Relaxed structures from a DFT study of the recoil ejection of H from the surface of β-Si3N4(0001) with 6.0 NH2 and 6.0 NH per nm²

They can include metastable forms, forms that only their symmetry keeps from distorting, and reference structures, such as a clean host or a free molecule. Many lattices were held, and may come from another functional. Learned potentials proposed many of the starting structures, and made any amorphous part.

A slab (45 H, 69 N and 45 Si atoms), relaxed in r2SCAN with the first 60 atoms held:
159
Lattice="13.1581 0 0 -6.5791 11.3953 0 0 0 23.3" pbc="T T F"
H 10.907 0.976 2
H 6.859 1.361 2
H 1.971 1.461 2
H 4.328 4.775 2
H 0.28 5.159 2
H 8.55 5.26 2
H -2.251 8.573 2
H 6.859 8.957 2
H 1.971 9.058 2
H 4.546 1.866 2.36
H -0.657 2.727 2.36
H 9.268 3.005 2.359
H -2.033 5.664 2.36
H 5.922 6.525 2.36
H 2.689 6.803 2.359
H 4.546 9.463 2.36
H -0.657 10.323 2.36
H -3.89 10.602 2.359
N 8.772 0 3.197
Si 10.487 0.212 3.197
Si 7.731 1.379 3.197
Si 1.52 2.207 3.197
N -0.203 2.392 3.197
N 4.609 2.426 3.197
N 8.752 2.779 3.197
N 2.193 3.798 3.197
Si 3.908 4.011 3.197
Si 1.152 5.177 3.197
Si 8.099 6.006 3.197
N -1.97 6.225 3.197
N 6.376 6.191 3.197
N 2.173 6.577 3.197
N -4.386 7.597 3.197
Si -2.672 7.809 3.197
Si 7.731 8.975 3.197
Si 1.52 9.804 3.197
N -0.203 9.989 3.197
N 4.609 10.023 3.197
N -4.406 10.375 3.197
N 4.386 0 4.649
N 10.985 1.02 4.649
N 1.97 1.372 4.649
N 6.782 1.406 4.649
Si 5.059 1.591 4.649
Si -1.152 2.42 4.649
Si 9.251 3.586 4.649
N -2.193 3.799 4.649
N 4.406 4.818 4.649
N 0.203 5.205 4.649
N 8.549 5.171 4.649
Si -1.52 5.389 4.649
Si 5.427 6.218 4.649
Si 2.672 7.384 4.649
N 4.386 7.597 4.649
N -2.173 8.617 4.649
N 1.97 8.969 4.649
N 6.782 9.003 4.649
Si 5.059 9.188 4.649
Si -1.152 10.017 4.649
Si -3.908 11.183 4.649
N 8.772 0 6.131
Si 10.493 0.2 6.103
Si 7.739 1.391 6.103
Si 1.506 2.208 6.103
N -0.22 2.391 6.094
N 4.618 2.413 6.094
N 8.759 2.793 6.094
N 2.193 3.798 6.131
Si 3.914 3.998 6.103
Si 1.159 5.189 6.103
Si 8.085 6.007 6.103
N -1.961 6.211 6.094
N 6.359 6.189 6.094
N 2.18 6.592 6.094
N -4.386 7.597 6.131
Si -2.665 7.797 6.103
Si 7.738 8.988 6.103
Si 1.506 9.805 6.103
N -0.22 9.988 6.094
N 4.618 10.01 6.094
N -4.399 10.39 6.094
N 4.386 0 7.648
N 10.991 1.002 7.556
N 1.952 1.376 7.556
N 6.795 1.42 7.556
Si 5.076 1.587 7.557
Si -1.164 2.408 7.557
Si 9.246 3.602 7.557
N -2.193 3.799 7.648
N 4.412 4.8 7.556
N 0.216 5.219 7.556
N 8.531 5.175 7.556
Si -1.504 5.385 7.557
Si 5.415 6.206 7.557
Si 2.667 7.4 7.557
N 4.386 7.597 7.648
N -2.167 8.599 7.556
N 1.952 8.973 7.556
N 6.795 9.017 7.556
Si 5.075 9.183 7.557
Si -1.163 10.005 7.557
Si -3.912 11.199 7.557
N -0.157 2.419 8.937
N 4.563 2.453 8.937
N 8.752 2.726 8.937
N 6.422 6.217 8.937
N -2.016 6.252 8.937
N 2.173 6.524 8.937
N -0.157 10.015 8.937
N 4.563 10.05 8.937
N -4.406 10.322 8.937
Si 10.476 0.227 9.019
Si 7.724 1.363 9.02
Si 1.537 2.21 9.019
Si 3.897 4.025 9.02
Si 1.144 5.161 9.02
Si 8.116 6.008 9.02
Si -2.682 7.824 9.02
Si 7.724 8.959 9.02
Si 1.537 9.806 9.02
N 8.772 0 9.183
N 2.193 3.798 9.183
N -4.386 7.597 9.183
H 4.143 1.818 9.621
H 9.511 2.68 9.622
H -0.497 3.1 9.621
H -2.435 5.617 9.621
H 2.932 6.479 9.622
H 6.082 6.897 9.621
H 4.144 9.415 9.621
H -3.647 10.276 9.621
H -0.497 10.695 9.622
N 10.917 1.128 10.426
N 6.723 1.293 10.426
N 2.097 1.377 10.426
N 4.338 4.926 10.426
N 0.144 5.091 10.426
N 8.677 5.177 10.426
N -2.243 8.725 10.426
N 6.723 8.889 10.426
N 2.098 8.975 10.426
H 1.785 0.422 10.558
H 11.9 1.337 10.557
H 6.052 2.04 10.559
H 8.363 4.223 10.563
H 5.321 5.133 10.559
H -0.526 5.839 10.561
H 1.785 8.02 10.561
H -1.26 8.931 10.562
H 6.053 9.637 10.561
H 10.489 0.801 11.285
H 7.221 1.083 11.285
H 2.03 1.912 11.285
H 3.908 4.6 11.285
H 0.641 4.88 11.285
H 8.616 5.714 11.284
H -2.677 8.403 11.284
H 7.219 8.676 11.284
H 2.033 9.511 11.284
